Relaxed structures from a DFT study of anatase TiO2 with 1 Be for Ti and 1 O vacancy in 8 formula units; lowest arrangement found, stress-free

They can include metastable forms, forms that only their symmetry keeps from distorting, and reference structures, such as a clean host or a free molecule. Many lattices were held, and may come from another functional. Learned potentials proposed many of the starting structures, and made any amorphous part.

A crystal, started in the anatase structure (1 Be, 15 O and 7 Ti atoms), loosely relaxed in PBEsol with the lattice free:
23
Lattice="3.6338 3.4281 0.524 3.5769 -3.3715 0.3095 -1.0531 -0.2714 -10.3667" pbc="T T T"
Be -0.689 -0.369 -9.919
Ti 2.131 -0.332 -9.674
O 2.293 -2.222 -9.261
O 2.321 1.532 -9.152
O 0.221 -0.43 -8.429
O 3.293 -0.396 -8.019
Ti 3.058 -2.128 -7.396
Ti 3.132 1.334 -7.297
O 1.267 1.14 -6.802
O 4.901 0.942 -6.351
O 2.874 -1.272 -5.54
O 2.966 2.037 -5.46
Ti 1.08 -1.612 -5.088
Ti 4.669 -1.602 -4.699
O 0.561 0.124 -4.33
O 4.439 0.113 -3.853
O 1.913 -1.542 -3.105
O 2.032 1.629 -3.008
Ti 1.372 0.038 -2.342
Ti 5.425 0.044 -2.072
O 6.865 0.087 -0.991
O 4.199 -0.033 -0.813
O 1.694 -0.044 -0.498

A crystal, started in the anatase structure (BeTi7O15), loosely relaxed in PBEsol with the lattice free:
{"group": "Cm", "cell": {"a": 7.661, "b": 7.16, "c": 9.972, "beta": 95.33}, "sites": [["Be", "2a", 0.4471, 0.5, 0.0458], ["O", "2a", 0.013, 0, 0.8017], ["O", "2a", 0.2596, 0.5, 0.9484], ["O", "2a", 0.283, 0, 0.5544], ["O", "2a", 0.3004, 0.5, 0.5432], ["O", "2a", 0.4055, 0, 0.8655], ["O", "2a", 0.4133, 0.5, 0.209], ["O", "2a", 0.487, 0, 0.2051], ["O", "4b", 0.0097, 0.257, 0.4515], ["O", "4b", 0.0231, 0.2298, 0.058], ["O", "4b", 0.2142, 0.2629, 0.6999], ["O", "4b", 0.2371, 0.2209, 0.3001], ["Ti", "2a", 0.0454, 0.5, 0.0193], ["Ti", "2a", 0.2264, 0, 0.7381], ["Ti", "2a", 0.2851, 0.5, 0.7553], ["Ti", "4b", 0.2565, 0.2521, 0.4903], ["Ti", "4b", 0.4876, 0.2559, 0.2512]]}

A crystal, started in the anatase structure (1 Be, 15 O and 7 Ti atoms), loosely relaxed in PBEsol with the lattice free:
23
Lattice="3.397 3.596 -0.58 3.3559 -3.5543 0.3484 0.2924 1.1696 -10.2896" pbc="T T T"
O 4.017 2.691 -9.895
O 4.303 -0.907 -9.384
O 6.404 1.117 -8.656
O 3.113 1.003 -8.563
Ti 3.382 2.886 -8.132
Ti 3.366 -0.697 -7.632
O 5.055 -0.464 -6.898
O 1.616 -0.136 -6.791
O 3.544 1.822 -6.146
O 3.278 -1.618 -5.65
Ti 1.765 2.016 -5.501
Ti 5.105 2.515 -5.49
O 1.736 0.665 -4.229
O 5.225 -0.27 -3.972
O 1.779 -1.39 -3.095
Be 1.823 0.203 -2.6
Ti 5.214 0.771 -2.424
O 3.34 0.525 -1.963
O 0.375 0.53 -1.831
O 5.284 -0.477 -0.854
O 1.912 -1.132 -0.608
Ti 3.671 3.301 -0.575
Ti 3.535 -0.345 -0.126

A crystal, started in the anatase structure (1 Be, 15 O and 7 Ti atoms), relaxed in PBEsol with the lattice free:
23
Lattice="3.8013 3.7159 -0.0684 3.8006 -3.7153 -0.0966 0.2086 -0.0357 -9.5488" pbc="T T T"
Ti 3.962 -0.044 -9.589
Ti 3.94 -3.672 -9.492
O 4.477 1.807 -9.305
O 3.918 -1.859 -8.947
O 7.421 -0.304 -7.751
O 3.69 0.138 -7.633
Ti 4.393 1.816 -7.419
Be 3.741 -1.458 -7.292
O 2.295 -1.813 -6.6
O 4.841 -1.797 -6.167
O 3.942 1.801 -5.397
Ti 2.155 1.864 -4.778
Ti 5.653 1.857 -4.805
O 6.08 0.062 -4.411
O 2.204 -0.055 -4.327
O 5.451 -1.854 -2.989
O 5.442 1.85 -2.824
Ti 5.641 -0.02 -2.414
Ti 1.791 0.015 -2.318
O 7.521 0.033 -2.056
O 3.714 -0.052 -1.985
O 5.691 -0.205 -0.499
O 1.875 0.233 -0.401

A crystal, started in the anatase structure (1 Be, 15 O and 7 Ti atoms), relaxed in r2SCAN+rVV10 with the lattice free:
23
Lattice="3.7961 3.7171 -0.0683 3.7894 -3.7102 -0.0916 0.2015 -0.0291 -9.5602" pbc="T T T"
Ti 3.941 -0.036 -9.593
Ti 3.913 -3.661 -9.493
O 4.463 1.816 -9.31
O 3.89 -1.85 -8.952
O 7.38 -0.295 -7.749
O 3.671 0.147 -7.637
Ti 4.37 1.827 -7.419
Be 3.725 -1.444 -7.292
O 2.283 -1.804 -6.613
O 4.821 -1.792 -6.17
O 3.942 1.802 -5.398
Ti 2.152 1.866 -4.789
Ti 5.66 1.861 -4.816
O 6.085 0.071 -4.417
O 2.214 -0.055 -4.336
O 5.438 -1.845 -2.997
O 5.426 1.857 -2.826
Ti 5.632 -0.012 -2.414
Ti 1.79 0.018 -2.321
O 3.701 -0.048 -1.984
O 7.501 0.052 -2.048
O 5.674 -0.214 -0.499
O 1.867 0.243 -0.401

A crystal, started in the anatase structure (1 Be, 15 O and 7 Ti atoms), relaxed in LDA with the lattice free:
23
Lattice="3.7649 3.6814 -0.0749 3.7549 -3.6712 -0.0955 0.2146 -0.0257 -9.483" pbc="T T T"
Ti 3.932 -0.028 -9.518
Ti 3.905 -3.629 -9.428
O 4.451 1.807 -9.234
O 3.884 -1.827 -8.886
O 7.324 -0.273 -7.697
O 3.64 0.15 -7.582
Ti 4.338 1.818 -7.355
Be 3.704 -1.435 -7.253
O 2.277 -1.785 -6.56
O 4.794 -1.768 -6.136
O 3.922 1.789 -5.36
Ti 5.63 1.845 -4.785
Ti 2.145 1.848 -4.749
O 6.051 0.068 -4.381
O 2.218 -0.049 -4.297
O 5.352 -1.824 -2.988
O 5.38 1.843 -2.817
Ti 5.569 -0.01 -2.406
Ti 1.768 0.023 -2.308
O 3.669 -0.026 -1.974
O 7.434 0.039 -2.04
O 5.623 -0.21 -0.504
O 1.851 0.24 -0.402
